Relaxed structures from a DFT study of Si at the coincidence interface of Mo(110) with Si-terminated 3C-SiC(111)

They can include metastable forms and reference structures, such as a clean host or a free molecule. Learned potentials proposed many of the starting structures, and made any amorphous part.

A periodic cell (C40Mo69Si41), relaxed in r2SCAN with the first 32 atoms held:
150
Lattice="-2.7286 7.7175 0 -10.9142 0 0 0.1092 -0.5503 23.1472" pbc="T T T"
Si -10.949 0.038 20.033
Si -5.492 0.038 20.033
Si -10.917 6.227 20.016
Si -5.46 6.227 20.016
Si -8.182 1.572 20.094
Si -2.725 1.572 20.094
Si -10.912 3.148 20.081
Si -5.455 3.148 20.081
Si -8.202 4.701 20.083
Si -2.745 4.701 20.083
C -7.278 0.025 20.551
C -1.821 0.025 20.551
C -10.006 4.699 20.576
C -4.549 4.699 20.576
C -12.711 6.24 20.667
C -7.254 6.24 20.667
C -10.028 1.592 20.796
C -4.571 1.592 20.796
C -7.26 3.145 20.77
C -1.803 3.145 20.77
Mo -10.318 -0.107 22.623
Mo -4.861 -0.107 22.623
Mo -8.581 2.448 22.64
Mo -3.124 2.448 22.64
Mo -12.339 5.031 22.587
Mo -6.882 5.031 22.587
Mo -7.63 -0.115 22.688
Mo -2.173 -0.115 22.688
Mo -11.343 2.441 22.689
Mo -5.886 2.441 22.689
Mo -9.587 5.02 22.696
Mo -4.13 5.02 22.696
Mo -9.614 1.708 1.722
Mo -6.875 1.724 1.682
Mo -4.155 1.711 1.72
Mo -1.42 1.725 1.686
Mo -10.555 4.275 1.673
Mo -7.82 4.294 1.711
Mo -5.096 4.277 1.673
Mo -2.364 4.292 1.712
Mo -11.465 6.843 1.712
Mo -6.006 6.846 1.71
Mo -8.703 6.864 1.726
Mo -3.245 6.863 1.727
Mo -10.549 0.424 3.927
Mo -7.818 0.426 3.948
Mo -5.09 0.426 3.924
Mo -2.357 0.424 3.947
Mo -11.455 2.997 3.933
Mo -8.721 2.996 3.913
Mo -5.995 2.997 3.933
Mo -3.264 3.003 3.922
Mo -12.351 5.566 3.935
Mo -9.632 5.579 3.939
Mo -6.888 5.564 3.93
Mo -4.171 5.582 3.942
Mo -9.661 1.714 6.147
Mo -6.914 1.715 6.137
Mo -7.827 4.272 6.141
Mo -11.459 6.854 6.146
Mo -8.726 6.858 6.136
Mo -6.007 6.871 6.134
Mo -4.196 1.724 6.161
Mo -1.457 1.719 6.151
Mo -10.522 4.271 6.151
Mo -5.068 4.268 6.165
Mo -2.358 4.272 6.17
Mo -3.268 6.845 6.166
Mo -6.826 5.562 8.283
Mo -10.624 0.394 8.434
Mo -7.935 0.425 8.357
Mo -5.199 0.454 8.407
Mo -2.471 0.464 8.404
Mo -11.412 2.974 8.418
Mo -8.741 2.96 8.371
Mo -5.998 2.984 8.41
Mo -3.298 3.006 8.422
Mo -12.29 5.47 8.397
Mo -9.547 5.618 8.411
Mo -4.116 5.634 8.426
Si -7.5 4.037 10.229
Mo -7.128 -0.119 10.643
Mo -9.951 1.592 10.64
Mo -4.381 1.583 10.621
Mo -1.868 3.213 10.618
Mo -10.138 4.606 10.645
Mo -4.897 4.551 10.586
Mo -7.34 6.516 10.614
Mo -1.616 -0.013 10.656
Mo -12.914 6.238 10.654
Si -8.2 1.602 12.483
Si -2.742 1.589 12.545
Si -10.963 3.117 12.529
Si -5.549 3.097 12.496
Si -8.218 4.667 12.538
Si -2.818 4.674 12.52
Si -10.968 6.22 12.533
Si -5.485 6.237 12.516
Si -10.927 0.048 12.577
Si -5.508 0.087 12.571
C -10.025 1.59 13.146
C -1.854 3.14 13.149
C -10.032 4.669 13.133
C -4.613 4.662 13.127
C -7.309 6.231 13.132
C -7.319 0.05 13.161
C -1.835 0.049 13.169
C -4.571 1.602 13.153
C -7.318 3.125 13.168
C -12.769 6.205 13.167
Si -7.309 0.046 15.045
Si -10.028 1.593 15.039
Si -4.573 1.597 15.044
Si -7.311 3.127 15.05
Si -1.849 3.135 15.042
Si -10.029 4.674 15.037
Si -4.59 4.672 15.028
Si -12.758 6.212 15.05
Si -7.297 6.222 15.038
Si -1.842 0.046 15.051
C -9.117 0.05 15.642
C -3.656 0.054 15.638
C -0.931 1.592 15.65
C -3.663 3.14 15.648
C -11.839 4.668 15.641
C -6.391 4.672 15.642
C -9.109 6.218 15.638
C -3.657 6.211 15.641
C -6.389 1.586 15.655
C -9.122 3.135 15.657
Si -9.108 0.049 17.541
Si -3.65 0.049 17.54
Si -11.836 4.672 17.543
Si -6.383 4.675 17.542
Si -9.109 6.214 17.547
Si -3.655 6.212 17.547
Si -6.388 1.591 17.558
Si -0.931 1.593 17.556
Si -9.117 3.138 17.563
Si -3.659 3.141 17.559
C -5.452 0.05 18.144
C -10.911 0.05 18.143
C -10.929 6.218 18.114
C -5.473 6.218 18.115
C -8.208 1.603 18.176
C -2.751 1.605 18.173
C -10.932 3.123 18.174
C -5.474 3.124 18.17
C -8.181 4.673 18.164
C -2.722 4.673 18.163

A slab (C40Mo69Si41, net moment 1.9 μB), relaxed in r2SCAN with the first 32 atoms held:
150
Lattice="-2.7286 7.7175 0 -10.9142 0 0 0 0 34.14" pbc="T T F"
Si -5.492 0.038 13.994
Si -0.035 0.038 13.994
Si -10.912 3.148 14.042
Si -5.455 3.148 14.042
Si -8.202 4.701 14.045
Si -2.745 4.701 14.045
Si -10.917 6.227 13.978
Si -5.46 6.227 13.978
Si -8.182 1.572 14.055
Si -2.725 1.572 14.055
C -7.278 0.025 14.513
C -1.821 0.025 14.513
C -10.006 4.699 14.537
C -4.549 4.699 14.537
C -12.711 6.24 14.628
C -7.254 6.24 14.628
C -7.26 3.145 14.731
C -1.803 3.145 14.731
C -10.028 1.592 14.758
C -4.571 1.592 14.758
Mo -12.339 5.031 16.548
Mo -6.882 5.031 16.548
Mo -11.343 2.441 16.65
Mo -8.581 2.448 16.601
Mo -5.886 2.441 16.65
Mo -3.124 2.448 16.601
Mo -13.046 7.61 16.584
Mo -10.358 7.602 16.65
Mo -7.589 7.61 16.584
Mo -4.901 7.602 16.65
Mo -9.587 5.02 16.657
Mo -4.13 5.02 16.657
Si -5.511 0.048 6.502
Si -0.054 0.049 6.502
Si -8.242 1.587 6.505
Si -2.785 1.587 6.505
Si -10.97 3.136 6.501
Si -5.512 3.136 6.501
Si -8.239 4.677 6.5
Si -2.782 4.677 6.5
Si -10.966 6.224 6.502
Si -5.509 6.224 6.502
C -7.318 0.047 7.098
C -1.861 0.047 7.098
C -10.051 1.594 7.099
C -4.594 1.594 7.099
C -7.324 3.131 7.096
C -1.867 3.131 7.096
C -10.049 4.68 7.095
C -4.592 4.68 7.095
C -12.776 6.221 7.094
C -7.318 6.221 7.094
Si -7.311 0.047 8.998
Si -1.854 0.047 8.998
Si -10.044 1.594 9.001
Si -4.587 1.594 9.001
Si -7.317 3.132 8.998
Si -1.86 3.132 8.998
Si -10.041 4.679 8.997
Si -4.584 4.679 8.997
Si -12.766 6.221 8.996
Si -7.309 6.221 8.996
C -9.122 0.054 9.605
C -3.665 0.054 9.605
C -6.401 1.59 9.619
C -0.944 1.59 9.619
C -9.128 3.137 9.62
C -3.671 3.137 9.62
C -11.852 4.671 9.606
C -6.395 4.671 9.606
C -9.117 6.221 9.611
C -3.66 6.221 9.611
Si -9.112 0.05 11.498
Si -3.655 0.05 11.497
Si -6.395 1.593 11.516
Si -0.938 1.593 11.516
Si -9.121 3.14 11.52
Si -3.664 3.14 11.52
Si -11.844 4.674 11.501
Si -6.387 4.675 11.5
Si -9.115 6.217 11.507
Si -3.658 6.217 11.507
C -10.914 0.052 12.111
C -5.456 0.053 12.111
C -8.213 1.604 12.144
C -2.756 1.604 12.143
C -10.937 3.124 12.139
C -5.48 3.124 12.139
C -8.185 4.675 12.132
C -2.728 4.674 12.132
C -10.934 6.219 12.082
C -5.477 6.219 12.082
Mo -9.494 1.163 18.837
Mo -6.761 1.18 18.796
Mo -4.041 1.16 18.835
Mo -1.299 1.18 18.792
Mo -10.437 3.727 18.784
Mo -7.705 3.747 18.819
Mo -4.986 3.729 18.783
Mo -2.248 3.746 18.822
Mo -11.346 6.299 18.825
Mo -8.591 6.314 18.836
Mo -5.889 6.301 18.828
Mo -3.131 6.316 18.835
Mo -11.335 2.454 21.044
Mo -8.601 2.452 21.036
Mo -5.872 2.455 21.038
Mo -3.142 2.454 21.014
Mo -12.224 5.024 21.038
Mo -6.784 5.027 21.031
Mo -13.145 7.596 21.028
Mo -7.7 7.604 21.044
Mo -9.511 5.035 21.05
Mo -4.046 5.028 21.056
Mo -10.415 7.589 21.063
Mo -4.962 7.591 21.059
Mo -1.32 1.169 23.245
Mo -4.959 3.744 23.241
Mo -9.506 1.168 23.276
Mo -6.788 1.152 23.274
Mo -4.064 1.155 23.258
Mo -7.685 3.739 23.286
Mo -2.22 3.748 23.276
Mo -10.412 3.754 23.283
Mo -11.328 6.316 23.289
Mo -8.602 6.301 23.286
Mo -5.876 6.315 23.252
Mo -3.137 6.314 23.272
Mo -5.85 2.441 25.492
Mo -11.309 2.452 25.492
Mo -8.592 2.452 25.489
Mo -3.128 2.48 25.451
Mo -9.522 5.032 25.535
Mo -6.791 5.033 25.506
Mo -4.059 5.035 25.475
Mo -13.125 7.593 25.516
Mo -10.402 7.593 25.524
Mo -7.694 7.576 25.502
Mo -4.985 7.616 25.496
Mo -12.236 5.032 25.562
Mo -1.322 1.118 27.603
Mo -9.57 1.246 27.601
Si -3.987 1.197 27.588
Mo -6.724 1.34 27.555
Mo -10.394 3.575 27.585
Mo -2.353 3.641 27.576
Mo -7.617 3.673 27.587
Mo -4.966 3.746 27.605
Mo -5.724 6.327 27.608
Mo -3.264 6.324 27.628

A slab (C40Mo69Si41, net moment 2 μB), relaxed in r2SCAN with the first 32 atoms held:
150
Lattice="-2.7286 7.7175 0 -10.9142 0 0 0 0 34.14" pbc="T T F"
Si -5.492 0.038 13.994
Si -0.035 0.038 13.994
Si -10.912 3.148 14.042
Si -5.455 3.148 14.042
Si -8.202 4.701 14.045
Si -2.745 4.701 14.045
Si -10.917 6.227 13.978
Si -5.46 6.227 13.978
Si -8.182 1.572 14.055
Si -2.725 1.572 14.055
C -7.278 0.025 14.513
C -1.821 0.025 14.513
C -10.006 4.699 14.537
C -4.549 4.699 14.537
C -12.711 6.24 14.628
C -7.254 6.24 14.628
C -7.26 3.145 14.731
C -1.803 3.145 14.731
C -10.028 1.592 14.758
C -4.571 1.592 14.758
Mo -12.339 5.031 16.548
Mo -6.882 5.031 16.548
Mo -11.343 2.441 16.65
Mo -8.581 2.448 16.601
Mo -5.886 2.441 16.65
Mo -3.124 2.448 16.601
Mo -13.046 7.61 16.584
Mo -10.358 7.602 16.65
Mo -7.589 7.61 16.584
Mo -4.901 7.602 16.65
Mo -9.587 5.02 16.657
Mo -4.13 5.02 16.657
Si -5.511 0.049 6.502
Si -0.054 0.049 6.502
Si -8.242 1.587 6.505
Si -2.785 1.587 6.505
Si -10.97 3.136 6.501
Si -5.512 3.136 6.501
Si -8.239 4.677 6.5
Si -2.782 4.677 6.5
Si -10.966 6.224 6.502
Si -5.509 6.224 6.502
C -7.318 0.047 7.098
C -1.861 0.047 7.098
C -10.051 1.594 7.099
C -4.594 1.594 7.099
C -7.324 3.131 7.096
C -1.867 3.131 7.096
C -10.049 4.68 7.095
C -4.592 4.68 7.095
C -12.776 6.221 7.094
C -7.318 6.221 7.094
Si -7.311 0.047 8.998
Si -1.854 0.047 8.998
Si -10.044 1.594 9.001
Si -4.587 1.594 9.001
Si -7.317 3.132 8.998
Si -1.86 3.132 8.998
Si -10.041 4.679 8.997
Si -4.584 4.679 8.997
Si -12.766 6.221 8.996
Si -7.309 6.221 8.996
C -9.122 0.054 9.605
C -3.665 0.054 9.605
C -6.401 1.59 9.619
C -0.944 1.59 9.619
C -9.128 3.138 9.62
C -3.671 3.137 9.62
C -11.852 4.671 9.606
C -6.395 4.671 9.606
C -9.117 6.221 9.611
C -3.66 6.221 9.611
Si -3.655 0.05 11.498
Si -9.112 0.05 11.498
Si -6.395 1.593 11.516
Si -0.938 1.593 11.516
Si -9.121 3.14 11.52
Si -3.664 3.14 11.52
Si -11.844 4.675 11.501
Si -6.387 4.675 11.5
Si -9.115 6.217 11.507
Si -3.658 6.217 11.507
C -10.914 0.053 12.111
C -5.456 0.053 12.111
C -8.213 1.605 12.143
C -2.756 1.604 12.143
C -10.937 3.124 12.139
C -5.48 3.124 12.139
C -8.185 4.675 12.132
C -2.728 4.675 12.132
C -10.934 6.219 12.082
C -5.477 6.219 12.082
Mo -9.498 1.159 18.834
Mo -6.762 1.177 18.794
Mo -4.04 1.16 18.834
Mo -1.302 1.176 18.794
Mo -10.441 3.723 18.785
Mo -7.706 3.747 18.822
Mo -4.988 3.725 18.782
Mo -2.247 3.743 18.821
Mo -11.349 6.296 18.822
Mo -8.591 6.311 18.839
Mo -5.894 6.302 18.821
Mo -3.133 6.31 18.841
Mo -11.335 2.449 21.039
Mo -8.604 2.449 21.034
Mo -5.87 2.453 21.039
Mo -3.148 2.451 21.017
Mo -12.23 5.013 21.044
Mo -6.778 5.019 21.034
Mo -4.048 5.038 21.044
Mo -13.145 7.598 21.03
Mo -7.702 7.599 21.04
Mo -9.517 5.035 21.055
Mo -10.422 7.587 21.062
Mo -4.968 7.591 21.062
Mo -6.797 1.141 23.26
Mo -9.518 1.16 23.272
Mo -4.066 1.152 23.279
Mo -1.325 1.167 23.255
Mo -10.414 3.741 23.29
Mo -7.693 3.745 23.261
Mo -4.96 3.735 23.251
Mo -2.228 3.744 23.276
Mo -11.341 6.315 23.281
Mo -8.6 6.302 23.275
Mo -5.884 6.318 23.267
Mo -3.14 6.302 23.266
Mo -5.862 2.5 25.419
Mo -8.565 2.444 25.491
Mo -3.13 2.44 25.519
Mo -11.323 2.452 25.509
Mo -12.248 5.026 25.55
Mo -9.521 5.029 25.505
Mo -4.065 5.027 25.492
Mo -6.816 5.056 25.501
Mo -13.132 7.591 25.523
Mo -10.412 7.572 25.497
Mo -4.956 7.589 25.495
Mo -7.736 7.615 25.568
Si -6.772 1.318 27.517
Mo -7.688 3.766 27.55
Mo -1.311 1.137 27.643
Mo -4.015 1.169 27.558
Mo -9.503 1.254 27.562
Mo -10.392 3.607 27.563
Mo -5.047 3.701 27.605
Mo -2.291 3.689 27.583
Mo -5.765 6.265 27.635
Mo -3.27 6.3 27.63

A slab (C40Mo69Si41, net moment 2 μB), relaxed in r2SCAN with the first 32 atoms held:
150
Lattice="-2.7286 7.7175 0 -10.9142 0 0 0 0 34.14" pbc="T T F"
Si -5.492 0.038 13.994
Si -0.035 0.038 13.994
Si -10.912 3.148 14.042
Si -5.455 3.148 14.042
Si -8.202 4.701 14.045
Si -2.745 4.701 14.045
Si -10.917 6.227 13.978
Si -5.46 6.227 13.978
Si -8.182 1.572 14.055
Si -2.725 1.572 14.055
C -7.278 0.025 14.513
C -1.821 0.025 14.513
C -10.006 4.699 14.537
C -4.549 4.699 14.537
C -12.711 6.24 14.628
C -7.254 6.24 14.628
C -7.26 3.145 14.731
C -1.803 3.145 14.731
C -10.028 1.592 14.758
C -4.571 1.592 14.758
Mo -12.339 5.031 16.548
Mo -6.882 5.031 16.548
Mo -11.343 2.441 16.65
Mo -8.581 2.448 16.601
Mo -5.886 2.441 16.65
Mo -3.124 2.448 16.601
Mo -13.046 7.61 16.584
Mo -10.358 7.602 16.65
Mo -7.589 7.61 16.584
Mo -4.901 7.602 16.65
Mo -9.587 5.02 16.657
Mo -4.13 5.02 16.657
Si -5.511 0.048 6.502
Si -0.054 0.048 6.502
Si -8.242 1.587 6.505
Si -2.785 1.587 6.505
Si -10.969 3.136 6.501
Si -5.512 3.136 6.501
Si -8.239 4.677 6.5
Si -2.782 4.677 6.5
Si -10.966 6.224 6.502
Si -5.509 6.224 6.502
C -7.318 0.047 7.099
C -1.861 0.047 7.098
C -10.051 1.594 7.099
C -4.594 1.594 7.099
C -7.324 3.131 7.096
C -1.867 3.131 7.096
C -10.049 4.68 7.095
C -4.592 4.68 7.095
C -12.776 6.221 7.094
C -7.318 6.221 7.094
Si -7.311 0.047 8.998
Si -1.854 0.047 8.998
Si -10.044 1.594 9.001
Si -4.587 1.594 9.001
Si -7.317 3.132 8.998
Si -1.86 3.132 8.998
Si -10.041 4.679 8.997
Si -4.584 4.679 8.997
Si -12.766 6.221 8.996
Si -7.309 6.221 8.996
C -9.122 0.054 9.605
C -3.665 0.054 9.605
C -6.401 1.59 9.619
C -0.944 1.59 9.619
C -9.128 3.137 9.62
C -3.671 3.137 9.62
C -11.852 4.671 9.606
C -6.395 4.671 9.606
C -9.117 6.221 9.611
C -3.66 6.221 9.611
Si -3.655 0.05 11.498
Si -9.112 0.05 11.498
Si -6.394 1.593 11.516
Si -0.937 1.593 11.516
Si -9.121 3.14 11.52
Si -3.664 3.14 11.52
Si -11.844 4.674 11.501
Si -6.387 4.674 11.5
Si -9.115 6.217 11.507
Si -3.658 6.217 11.507
C -10.913 0.052 12.111
C -5.456 0.052 12.111
C -8.213 1.605 12.143
C -2.756 1.604 12.143
C -10.937 3.124 12.139
C -5.48 3.124 12.139
C -8.185 4.675 12.132
C -2.728 4.674 12.132
C -10.934 6.219 12.082
C -5.477 6.219 12.082
Mo -9.49 1.162 18.832
Mo -6.758 1.179 18.791
Mo -4.039 1.162 18.837
Mo -1.299 1.177 18.791
Mo -10.44 3.726 18.787
Mo -7.704 3.747 18.821
Mo -4.984 3.727 18.784
Mo -2.246 3.749 18.82
Mo -11.342 6.301 18.826
Mo -8.589 6.314 18.837
Mo -5.889 6.3 18.828
Mo -3.127 6.315 18.839
Mo -8.597 2.448 21.033
Mo -11.326 2.455 21.032
Mo -5.869 2.454 21.041
Mo -3.138 2.451 21.014
Mo -12.224 5.016 21.046
Mo -6.778 5.025 21.031
Mo -13.148 7.595 21.028
Mo -7.699 7.605 21.044
Mo -9.505 5.038 21.057
Mo -4.049 5.028 21.051
Mo -10.418 7.586 21.062
Mo -4.962 7.595 21.061
Mo -1.319 1.171 23.246
Mo -4.956 3.729 23.241
Mo -5.879 6.312 23.237
Mo -6.778 1.146 23.299
Mo -9.506 1.17 23.28
Mo -4.062 1.158 23.279
Mo -10.413 3.749 23.279
Mo -7.688 3.733 23.272
Mo -2.227 3.747 23.28
Mo -11.323 6.325 23.283
Mo -8.599 6.304 23.286
Mo -3.123 6.309 23.256
Mo -4.941 7.606 25.436
Mo -11.317 2.441 25.497
Mo -8.603 2.457 25.489
Mo -5.875 2.452 25.506
Mo -3.154 2.457 25.517
Mo -12.226 5.036 25.543
Mo -9.536 5.03 25.515
Mo -6.793 5.02 25.46
Mo -4.078 5.055 25.491
Mo -13.111 7.586 25.514
Mo -10.394 7.602 25.537
Mo -7.662 7.556 25.582
Mo -1.36 1.069 27.608
Mo -9.596 1.239 27.614
Mo -3.997 1.198 27.577
Mo -6.801 1.368 27.576
Mo -10.416 3.588 27.572
Mo -2.257 3.721 27.577
Mo -7.579 3.757 27.598
Mo -4.966 3.836 27.594
Mo -3.169 6.229 27.569
Si -5.816 6.37 27.592

A slab (C40Mo69Si41, net moment 2 μB), relaxed in r2SCAN with the first 32 atoms held:
150
Lattice="-2.7286 7.7175 0 -10.9142 0 0 0 0 34.14" pbc="T T F"
Si -5.492 0.038 13.994
Si -0.035 0.038 13.994
Si -10.912 3.148 14.042
Si -5.455 3.148 14.042
Si -8.202 4.701 14.045
Si -2.745 4.701 14.045
Si -10.917 6.227 13.978
Si -5.46 6.227 13.978
Si -8.182 1.572 14.055
Si -2.725 1.572 14.055
C -7.278 0.025 14.513
C -1.821 0.025 14.513
C -10.006 4.699 14.537
C -4.549 4.699 14.537
C -12.711 6.24 14.628
C -7.254 6.24 14.628
C -7.26 3.145 14.731
C -1.803 3.145 14.731
C -10.028 1.592 14.758
C -4.571 1.592 14.758
Mo -12.339 5.031 16.548
Mo -6.882 5.031 16.548
Mo -11.343 2.441 16.65
Mo -8.581 2.448 16.601
Mo -5.886 2.441 16.65
Mo -3.124 2.448 16.601
Mo -13.046 7.61 16.584
Mo -10.358 7.602 16.65
Mo -7.589 7.61 16.584
Mo -4.901 7.602 16.65
Mo -9.587 5.02 16.657
Mo -4.13 5.02 16.657
Si -5.511 0.048 6.502
Si -0.054 0.048 6.502
Si -8.242 1.587 6.505
Si -2.785 1.587 6.505
Si -10.969 3.136 6.501
Si -5.512 3.136 6.501
Si -8.239 4.677 6.5
Si -2.781 4.677 6.5
Si -10.966 6.224 6.502
Si -5.509 6.224 6.502
C -7.318 0.047 7.098
C -1.861 0.047 7.098
C -10.051 1.594 7.099
C -4.594 1.594 7.099
C -7.324 3.131 7.096
C -1.867 3.131 7.096
C -10.049 4.68 7.095
C -4.592 4.68 7.095
C -12.776 6.221 7.094
C -7.318 6.221 7.094
Si -7.311 0.047 8.998
Si -1.854 0.047 8.998
Si -10.044 1.594 9.001
Si -4.587 1.594 9.001
Si -7.317 3.132 8.998
Si -1.86 3.132 8.998
Si -10.041 4.679 8.997
Si -4.584 4.679 8.997
Si -12.766 6.221 8.996
Si -7.309 6.221 8.996
C -9.122 0.054 9.605
C -3.665 0.053 9.605
C -6.401 1.59 9.619
C -0.944 1.59 9.619
C -9.128 3.137 9.62
C -3.671 3.137 9.62
C -11.852 4.671 9.606
C -6.395 4.671 9.606
C -9.117 6.221 9.611
C -3.66 6.221 9.611
Si -9.112 0.05 11.498
Si -3.655 0.05 11.498
Si -6.394 1.593 11.516
Si -0.937 1.593 11.516
Si -9.121 3.14 11.52
Si -3.664 3.14 11.52
Si -11.844 4.674 11.501
Si -6.387 4.674 11.5
Si -9.115 6.217 11.507
Si -3.658 6.217 11.507
C -10.913 0.052 12.111
C -5.456 0.052 12.111
C -8.213 1.604 12.144
C -2.756 1.604 12.143
C -10.937 3.124 12.139
C -5.48 3.124 12.139
C -8.185 4.675 12.132
C -2.728 4.674 12.132
C -10.934 6.219 12.082
C -5.477 6.219 12.082
Mo -9.496 1.161 18.83
Mo -6.76 1.18 18.795
Mo -4.043 1.16 18.837
Mo -1.301 1.178 18.794
Mo -10.443 3.728 18.786
Mo -7.704 3.746 18.825
Mo -4.985 3.731 18.779
Mo -2.248 3.743 18.82
Mo -11.344 6.299 18.823
Mo -8.591 6.313 18.835
Mo -5.893 6.299 18.826
Mo -3.128 6.315 18.839
Mo -11.327 2.45 21.046
Mo -8.607 2.456 21.03
Mo -5.872 2.451 21.037
Mo -3.147 2.453 21.013
Mo -12.228 5.014 21.042
Mo -6.791 5.028 21.043
Mo -13.148 7.593 21.025
Mo -7.698 7.6 21.039
Mo -9.511 5.037 21.056
Mo -4.054 5.025 21.052
Mo -10.421 7.587 21.052
Mo -4.966 7.591 21.057
Mo -6.781 1.166 23.245
Mo -1.332 1.168 23.244
Mo -9.494 1.159 23.282
Mo -4.053 1.16 23.27
Mo -7.684 3.745 23.263
Mo -4.958 3.744 23.251
Mo -10.41 3.752 23.287
Mo -2.217 3.751 23.279
Mo -11.33 6.317 23.265
Mo -8.618 6.322 23.31
Mo -5.879 6.314 23.255
Mo -3.141 6.307 23.253
Mo -8.582 2.436 25.447
Mo -11.321 2.446 25.491
Mo -5.888 2.437 25.463
Mo -3.128 2.461 25.51
Mo -9.507 4.984 25.525
Mo -6.792 5.036 25.519
Mo -4.069 5.018 25.475
Si -10.419 7.532 25.463
Mo -13.156 7.591 25.461
Mo -7.708 7.596 25.523
Mo -4.962 7.587 25.475
Mo -12.206 5.06 25.56
Mo -9.533 1.163 27.518
Mo -6.779 1.28 27.512
Mo -1.301 1.104 27.62
Mo -3.993 1.189 27.563
Mo -10.368 3.531 27.566
Mo -7.568 3.625 27.636
Mo -2.279 3.712 27.563
Mo -5.011 3.755 27.64
Mo -5.773 6.266 27.63
Mo -3.268 6.309 27.613

A slab (C40Mo70Si41, net moment 1.7 μB), relaxed in r2SCAN with the first 32 atoms held:
151
Lattice="-2.7286 7.7175 0 -10.9142 0 0 0 0 34.14" pbc="T T F"
Si -5.492 0.038 13.994
Si -0.035 0.038 13.994
Si -10.912 3.148 14.042
Si -5.455 3.148 14.042
Si -8.202 4.701 14.045
Si -2.745 4.701 14.045
Si -10.917 6.227 13.978
Si -5.46 6.227 13.978
Si -8.182 1.572 14.055
Si -2.725 1.572 14.055
C -7.278 0.025 14.513
C -1.821 0.025 14.513
C -10.006 4.699 14.537
C -4.549 4.699 14.537
C -12.711 6.24 14.628
C -7.254 6.24 14.628
C -7.26 3.145 14.731
C -1.803 3.145 14.731
C -10.028 1.592 14.758
C -4.571 1.592 14.758
Mo -12.339 5.031 16.548
Mo -6.882 5.031 16.548
Mo -11.343 2.441 16.65
Mo -8.581 2.448 16.601
Mo -5.886 2.441 16.65
Mo -3.124 2.448 16.601
Mo -13.046 7.61 16.584
Mo -10.358 7.602 16.65
Mo -7.589 7.61 16.584
Mo -4.901 7.602 16.65
Mo -9.587 5.02 16.657
Mo -4.13 5.02 16.657
Si -10.055 1.588 4.847
Si -10.935 0.1 6.526
Si -5.519 0.055 6.476
Si -8.307 1.59 6.524
Si -2.785 1.59 6.479
Si -10.936 3.084 6.523
Si -5.52 3.131 6.48
Si -8.237 4.679 6.476
Si -2.782 4.68 6.476
Si -10.971 6.212 6.475
Si -5.501 6.229 6.478
C -7.34 0.051 7.064
C -1.845 0.057 7.071
C -4.595 1.594 7.082
C -7.34 3.123 7.071
C -1.851 3.13 7.064
C -10.048 4.665 7.068
C -4.594 4.677 7.077
C -12.779 6.233 7.068
C -7.318 6.228 7.071
C -10.054 1.594 7.286
Si -7.318 0.048 8.986
Si -1.851 0.05 8.989
Si -4.587 1.595 8.987
Si -7.322 3.131 8.99
Si -1.857 3.132 8.988
Si -10.041 4.675 8.987
Si -4.585 4.679 8.983
Si -12.767 6.225 8.988
Si -7.309 6.223 8.978
Si -10.045 1.595 9.111
C -9.117 0.043 9.628
C -3.663 0.054 9.589
C -6.403 1.589 9.605
C -0.958 1.592 9.641
C -9.123 3.149 9.643
C -3.669 3.138 9.603
C -11.852 4.673 9.59
C -6.397 4.671 9.588
C -9.119 6.222 9.589
C -3.66 6.222 9.598
Si -9.106 0.041 11.513
Si -3.655 0.049 11.491
Si -6.395 1.593 11.51
Si -0.949 1.593 11.532
Si -9.116 3.149 11.535
Si -3.664 3.14 11.513
Si -11.844 4.674 11.496
Si -6.386 4.676 11.493
Si -9.114 6.218 11.499
Si -3.657 6.217 11.502
C -10.914 0.051 12.11
C -5.457 0.052 12.101
C -8.212 1.605 12.142
C -2.763 1.604 12.143
C -10.938 3.125 12.137
C -5.479 3.125 12.129
C -8.181 4.681 12.13
C -2.728 4.674 12.123
C -10.93 6.213 12.081
C -5.476 6.219 12.073
Mo -9.496 1.161 18.832
Mo -6.761 1.179 18.795
Mo -4.041 1.16 18.834
Mo -1.302 1.177 18.792
Mo -10.442 3.725 18.786
Mo -7.707 3.746 18.82
Mo -4.987 3.727 18.782
Mo -2.249 3.746 18.821
Mo -11.346 6.299 18.823
Mo -8.592 6.314 18.836
Mo -5.893 6.3 18.826
Mo -3.131 6.313 18.839
Mo -11.334 2.452 21.037
Mo -8.604 2.451 21.035
Mo -5.872 2.452 21.037
Mo -3.147 2.452 21.014
Mo -12.229 5.017 21.045
Mo -6.782 5.023 21.029
Mo -13.149 7.594 21.025
Mo -7.702 7.601 21.042
Mo -9.512 5.036 21.052
Mo -4.053 5.029 21.051
Mo -10.423 7.586 21.06
Mo -4.968 7.593 21.059
Mo -1.327 1.168 23.25
Mo -9.514 1.167 23.275
Mo -6.786 1.15 23.275
Mo -4.065 1.157 23.276
Mo -7.693 3.737 23.273
Mo -4.963 3.734 23.254
Mo -2.228 3.747 23.274
Mo -10.419 3.753 23.279
Mo -11.331 6.32 23.285
Mo -8.603 6.3 23.287
Mo -5.882 6.313 23.254
Mo -3.138 6.307 23.256
Mo -5.891 2.446 25.494
Mo -11.316 2.459 25.494
Mo -8.602 2.451 25.471
Mo -3.145 2.452 25.511
Mo -12.245 5.036 25.54
Mo -9.523 5.03 25.523
Mo -6.796 5.03 25.504
Mo -4.064 5.028 25.478
Mo -13.139 7.591 25.504
Mo -10.412 7.592 25.523
Mo -7.691 7.585 25.54
Mo -4.957 7.593 25.479
Mo -1.292 1.122 27.63
Mo -9.6 1.229 27.611
Mo -4 1.186 27.568
Mo -6.817 1.298 27.571
Mo -10.392 3.605 27.567
Mo -7.603 3.674 27.612
Mo -2.292 3.718 27.568
Mo -5.001 3.78 27.629
Mo -5.764 6.29 27.633
Mo -3.257 6.332 27.633
